Relaxed structures: P6/mmm TaB2(10-12) on Fm-3m TaC(100)

1 cell of TaB2(10-12) on 2 of TaC(100), with [1-210] along [011]; the film is strained by +2.2% and +0.3% in the plane and −0.5% along its normal. The learned potential PET-MAD placed the film on the substrate, for up to three pairs of terminations. DFT then relaxed up to 6 Å on each side of the interface, with the rest of the substrate held and the rest of the film rigid, and the same atoms of each slab alone.

The interface (16 B, 12 C and 20 Ta atoms), relaxed in r2SCAN+rVV10:
48
Lattice="3.1504 0 0 0 6.3008 0 0 0 38.4" pbc="T T F"
C 0.004 0.003 7.506
C 0.004 3.153 7.506
Ta 1.579 1.579 7.729
Ta 1.579 4.73 7.729
C 1.576 1.576 9.787
C 1.576 4.726 9.787
Ta 0 0 9.866
Ta 0 3.15 9.866
C 0 0 12.038
Ta 1.575 1.575 12.038
C 0 3.15 12.038
Ta 1.575 4.726 12.038
C 1.575 1.571 14.243
Ta 0 3.158 14.281
C 1.575 4.725 14.265
Ta 0 6.291 14.257
C 0 0.002 16.478
Ta 1.576 1.592 16.49
C 0 3.142 16.472
Ta 1.575 4.706 16.491
C 1.576 1.551 18.614
Ta 0 3.172 18.615
Ta 0 6.222 18.637
C 1.576 4.698 18.919
B 1.576 5.29 20.573
Ta 1.576 1.446 20.681
B 0.001 6.053 21.256
Ta 0.001 3.767 21.942
B 0.001 1.35 22.378
B 1.576 2.163 22.858
Ta 1.576 6.07 23.297
B 1.576 3.717 23.721
B 0.001 4.454 24.221
Ta 0.001 2.08 24.674
B 0.001 5.972 25.138
B 1.576 0.429 25.592
Ta 1.577 4.342 26.075
B 1.576 1.95 26.524
B 0.001 2.718 26.98
Ta 0.002 0.349 27.476
B 0 4.266 27.908
B 1.576 5.061 28.369
Ta 1.576 2.633 28.789
B 1.576 0.285 29.468
B 0.002 1.032 29.922
Ta 0.002 4.875 30.143
B 0.004 2.611 30.707
B 1.58 3.406 30.957

The strained slab of P6/mmm TaB2(10-12) alone (16 B and 8 Ta atoms), relaxed in r2SCAN+rVV10:
24
Lattice="3.1504 0 0 0 6.3008 0 0 0 24" pbc="T T F"
Ta 1.58 1.204 6.89
B 0.005 5.798 7.073
B 1.58 5.194 7.167
Ta 0.005 3.643 8.114
B 0.005 1.275 8.566
B 1.58 2.052 9.015
Ta 1.58 5.973 9.489
B 1.58 3.595 9.924
B 0.005 4.361 10.368
Ta 0.005 1.97 10.86
B 0.005 5.878 11.317
B 1.58 0.333 11.794
Ta 1.58 4.253 12.257
B 1.58 1.862 12.706
B 0.005 2.629 13.162
Ta 0.005 0.261 13.657
B 0.004 4.177 14.089
B 1.58 4.972 14.55
Ta 1.58 2.544 14.971
B 1.579 0.196 15.65
B 0.005 0.944 16.104
Ta 0.005 4.786 16.325
B 0.007 2.523 16.889
B 1.584 3.318 17.138

The interface (16 B, 12 C and 20 Ta atoms), relaxed in r2SCAN+rVV10:
48
Lattice="3.1504 0 0 0 6.3008 0 0 0 38.4" pbc="T T F"
C 0.004 0.003 7.492
C 0.004 3.153 7.492
Ta 1.579 1.579 7.714
Ta 1.579 4.73 7.714
C 1.576 1.576 9.772
C 1.576 4.726 9.772
Ta 0 0 9.851
Ta 0 3.15 9.851
C 0 0 12.023
Ta 1.575 1.575 12.023
C 0 3.15 12.023
Ta 1.575 4.726 12.023
C 1.575 4.724 14.222
C 1.575 1.566 14.258
Ta 0 3.147 14.264
Ta 0 6.294 14.279
Ta 1.576 1.598 16.428
Ta 1.576 4.67 16.443
C 0.001 3.139 16.458
C 0.001 6.292 16.501
C 1.576 4.723 18.635
Ta 0.001 6.201 18.647
Ta 0.001 3.168 18.662
C 1.577 1.319 19.648
B 1.577 2.716 20.455
B 0.001 3.465 20.959
Ta 0.002 1.088 21.414
B 0.002 5.027 21.702
B 1.577 5.744 22.208
Ta 1.577 3.362 22.776
B 1.577 0.968 23.21
B 0.002 1.746 23.686
Ta 0.002 5.673 24.145
B 0.002 3.283 24.609
B 1.577 4.053 25.074
Ta 1.577 1.669 25.527
B 1.577 5.578 26.004
B 0.002 0.035 26.465
Ta 0.002 3.95 26.944
B 0.001 1.559 27.399
B 1.577 2.334 27.849
Ta 1.577 6.258 28.296
B 1.576 3.873 28.778
B 0.001 4.66 29.227
Ta 0.002 2.252 29.673
B 3.15 6.292 30.529
B 1.576 0.66 30.591
Ta 1.574 4.623 30.919

The strained slab of P6/mmm TaB2(10-12) alone (16 B and 8 Ta atoms), relaxed in r2SCAN+rVV10:
24
Lattice="3.1504 0 0 0 6.3008 0 0 0 24" pbc="T T F"
B 1.58 2.58 6.82
B 0.004 3.362 7.081
Ta 0.004 1.082 7.661
B 0.004 4.928 7.906
B 1.58 5.677 8.363
Ta 1.58 3.336 9.017
B 1.58 0.907 9.41
B 0.004 1.704 9.87
Ta 0.004 5.623 10.371
B 0.004 3.222 10.841
B 1.58 4.003 11.295
Ta 1.58 1.612 11.74
B 1.58 5.526 12.219
B 0.004 6.283 12.68
Ta 0.005 3.898 13.159
B 0.004 1.507 13.615
B 1.579 2.282 14.064
Ta 1.58 6.206 14.511
B 1.578 3.821 14.993
B 0.004 4.608 15.442
Ta 0.005 2.199 15.888
B 0.002 6.24 16.744
B 1.579 0.608 16.806
Ta 1.577 4.571 17.135
